Relaxed crystal structures

Zr5Hg2In (I4/mmm), relaxed in r2SCAN:
{"group": "I4/mmm", "cell": {"a": 4.436, "c": 17.727}, "sites": [["Zr", "2a", 0, 0, 0], ["Zr", "8g", 0, 0.5, 0.1273], ["Hg", "4e", 0, 0, 0.2513], ["In", "2b", 0, 0, 0.5]]}

Sc5Zr5Ga6 (Amm2), relaxed in r2SCAN:
{"group": "Amm2", "cell": {"a": 5.947, "b": 13.954, "c": 8.025}, "sites": [["Zr", "2a", 0, 0, 0], ["Zr", "8f", 0.2493, 0.1662, 0.2623], ["Sc", "2b", 0.5, 0, 0.5228], ["Sc", "4d", 0, 0.1191, 0.6417], ["Sc", "4e", 0.5, 0.1193, 0.8837], ["Ga", "2a", 0, 0, 0.3628], ["Ga", "2b", 0.5, 0, 0.157], ["Ga", "4d", 0, 0.1977, 0.9597], ["Ga", "4e", 0.5, 0.1989, 0.5644]]}

Zr5GaSn3 (P63/mcm), relaxed in PBEsol:
{"group": "P6_3/mcm", "cell": {"a": 8.613, "c": 5.828}, "sites": [["Zr", "4d", "1/3", "2/3", 0], ["Zr", "6g", 0.2664, 0, 0.25], ["Ga", "2b", 0, 0, 0], ["Sn", "6g", 0.6123, 0, 0.25]]}

ZrHg (P4/mmm), relaxed in r2SCAN:
{"group": "P4/mmm", "cell": {"a": 3.18, "c": 4.223}, "sites": [["Zr", "1a", 0, 0, 0], ["Hg", "1d", 0.5, 0.5, 0.5]]}

ZrB2 (P6/mmm), relaxed in LDA:
{"group": "P6/mmm", "cell": {"a": 3.133, "c": 3.488}, "sites": [["Zr", "1a", 0, 0, 0], ["B", "2d", "1/3", "2/3", 0.5]]}
